Relaxed surfaces of Ti9Sb6Te6Cs (P-31m)

Miller indices refer to the conventional cell with roughly a = 6.8 Å, c = 15.7 Å. A slab's termination, or an adsorbate's site, needn't be the most stable one. Unless it was free, the lattice is the bulk crystal's, which may come from another functional.

A (21-32) slab (5 Cs, 30 Sb, 30 Te and 45 Ti atoms, net moment 9.7 μB), relaxed in r2SCAN+rVV10 with the first 46 atoms held:
110
Lattice="17.1331 0 0 -5.4498 17.2367 0 0 0 28.7139" pbc="T T F"
Ti 1.362 1.785 12.206
Cs 7.204 10.403 12.206
Te 6.692 1.646 12.338
Ti 14.195 4.488 12.366
Sb 0.543 10.1 12.492
Sb -1.904 7.073 12.642
Ti 1.576 12.687 12.763
Te 9.093 15.492 12.799
Ti -2.725 15.39 12.923
Te 2.59 15.26 13.017
Ti 15.54 0.851 13.088
Sb 1.904 6.474 13.208
Sb -0.541 3.437 13.355
Ti 2.956 9.06 13.474
Te 10.456 11.888 13.545
Ti -1.362 11.758 13.64
Te 3.952 11.656 13.764
Ti 11.47 14.461 13.8
Sb 3.266 2.838 13.921
Sb -4.631 17.047 14.071
Ti 4.301 5.423 14.197
Te 11.804 8.265 14.225
Ti 0 8.126 14.357
Cs 5.842 16.744 14.357
Te 5.329 7.986 14.489
Ti 12.833 10.829 14.517
Sb -0.819 16.441 14.643
Sb -3.266 13.414 14.793
Ti 5.663 1.791 14.914
Te 13.181 4.595 14.95
Ti 1.362 4.494 15.074
Te 6.677 4.364 15.168
Ti 14.178 7.191 15.239
Sb 0.541 12.814 15.359
Sb -1.904 9.777 15.506
Ti 1.593 15.401 15.625
Te 14.543 0.991 15.696
Ti 2.725 0.862 15.791
Te 8.04 0.76 15.915
Ti 15.557 3.565 15.951
Sb 1.904 9.178 16.072
Sb -0.543 6.151 16.222
Ti 2.938 11.763 16.348
Te 10.442 14.606 16.376
Cs 9.929 5.848 16.508
Ti -1.362 14.466 16.508
Sb -2.124 14.703 8.066
Te 5.021 2.323 8.555
Sb -0.805 10.924 8.68
Ti -0.816 16.966 8.909
Ti 0.145 13.502 9.346
Te 9.618 12.939 9.431
Sb 0.471 7.309 9.456
Te 1.523 15.969 9.49
Ti -3.874 16.102 9.64
Ti 1.435 9.913 10.002
Ti -2.458 12.642 9.975
Cs 8.701 4.034 10.149
Te 2.562 12.436 10.148
Sb 1.818 3.747 10.27
Te 10.697 9.153 10.343
Sb 16.702 0.559 10.371
Ti 10.408 15.226 10.542
Te 12.378 5.649 10.739
Ti 2.769 6.318 10.709
Ti -1.232 9.051 10.719
Te 3.873 8.857 10.795
Ti 11.383 11.631 11.039
Sb 3.329 0.168 11.195
Ti 4.267 2.822 11.166
Sb -4.45 14.084 11.282
Te 5.271 5.339 11.511
Ti 0.071 5.477 11.481
Ti 12.767 8.124 11.746
Te 13.392 2.001 11.838
Sb -3.226 10.676 11.837
Sb -0.8 13.736 11.84
Ti 0.301 16.331 11.996
Ti 11.382 17.156 16.717
Sb 0.8 2.515 16.874
Sb 3.226 5.575 16.877
Te 3.742 14.25 16.876
Ti 4.366 8.127 16.968
Ti -0.071 10.775 17.233
Te 11.862 10.913 17.203
Sb 4.45 2.167 17.432
Ti 12.866 13.429 17.548
Sb -3.329 16.083 17.519
Ti 5.751 4.621 17.675
Te 13.26 7.394 17.919
Ti 1.232 7.2 17.995
Ti -2.769 9.933 18.005
Te 4.755 10.603 17.975
Ti 6.725 1.026 18.172
Sb 0.431 15.693 18.342
Te 6.436 7.098 18.371
Sb -1.818 12.504 18.444
Te 14.572 3.816 18.566
Cs 8.432 12.217 18.565
Ti 2.458 3.609 18.739
Ti -1.435 6.338 18.712
Ti 3.874 0.15 19.074
Te 15.61 0.282 19.224
Te 7.515 3.312 19.283
Sb -0.471 8.942 19.258
Ti -0.145 2.749 19.368
Ti -4.634 16.522 19.804
Sb 0.805 5.328 20.034
Te 12.112 13.928 20.159
Sb 2.124 1.548 20.648

A (20-21) slab (4 Cs, 24 Sb, 24 Te and 36 Ti atoms, net moment 7.1 μB), relaxed in r2SCAN+rVV10 with the first 35 atoms held:
88
Lattice="6.8327 0 0 3.4164 31.9757 0 0 0 28.8416" pbc="T T F"
Sb 5.69 0.459 12.28
Ti 6.833 11.562 12.364
Ti 3.416 2.072 12.584
Sb 4.553 13.156 12.667
Te 1.115 3.632 12.878
Ti 6.833 14.71 12.957
Te 5.682 25.785 13.056
Sb 2.279 16.264 13.253
Ti 3.416 27.367 13.333
Cs 3.416 6.625 13.442
Ti 6.833 17.859 13.55
Sb 7.97 28.962 13.63
Te 4.567 19.441 13.827
Ti 3.416 30.516 13.926
Te 5.718 9.618 14.005
Sb 2.279 0.095 14.216
Ti 3.416 11.178 14.299
Ti 6.833 1.689 14.519
Sb 7.975 12.791 14.603
Te 4.567 3.263 14.836
Ti 3.416 14.345 14.895
Te 9.098 25.427 14.954
Sb 5.69 15.899 15.188
Ti 6.833 27.002 15.272
Ti 3.416 17.513 15.492
Sb 4.553 28.596 15.575
Te 7.948 19.073 15.786
Ti 6.833 30.151 15.865
Te 2.266 9.249 15.964
Ti 6.833 10.832 16.241
Sb 9.112 31.704 16.16
Cs 3.416 22.065 16.349
Ti 3.416 1.324 16.457
Sb 4.553 12.427 16.538
Te 1.151 2.906 16.735
Te 2.084 11.209 7.939
Sb 4.695 13.949 8.616
Te 5.538 26.893 8.942
Ti 6.729 12.178 8.988
Sb 2.146 17.055 9.244
Ti 6.836 15.408 9.384
Te 4.762 19.784 9.519
Sb 8.183 29.635 9.626
Ti 3.362 27.852 10.056
Sb 2.226 0.848 10.201
Te 5.577 10.18 10.227
Ti 3.458 11.97 10.181
Ti 6.953 18.543 10.268
Ti 3.496 31.156 10.292
Cs 6.079 23.246 10.379
Te 4.663 3.718 10.67
Sb 8.062 13.521 10.835
Ti 3.418 15.117 10.84
Ti 6.889 2.326 10.896
Te 8.976 25.853 11.239
Ti 6.892 27.702 11.236
Sb 5.596 16.597 11.434
Ti 3.379 18.291 11.465
Sb 4.691 29.318 11.83
Ti 6.889 30.913 11.804
Te 2.315 10.083 11.998
Te 8.124 20.007 12.108
Te 5.621 24.948 16.746
Ti 6.787 13.932 17.004
Sb 2.164 15.528 16.99
Ti 3.454 26.571 17.37
Sb 8.078 28.266 17.395
Ti 6.821 17.11 17.63
Te 4.716 18.873 17.644
Ti 3.366 10.56 17.921
Ti 3.42 29.762 18.008
Sb 5.595 31.367 17.982
Te 5.561 9.152 18.257
Ti 6.791 0.998 18.542
Te 4.687 2.829 18.546
Ti 3.343 13.689 18.544
Sb 8.027 12.025 18.63
Ti 6.777 26.334 18.646
Ti 3.483 16.898 18.84
Cs 7.38 5.666 19.141
Te 8.951 24.935 19.143
Sb 5.525 15.151 19.219
Ti 6.839 29.492 19.427
Sb 4.703 27.827 19.594
Ti 3.497 0.84 19.771
Te 8.147 17.878 19.906
Sb 8.946 31.036 20.168
Te 1.319 1.924 20.785
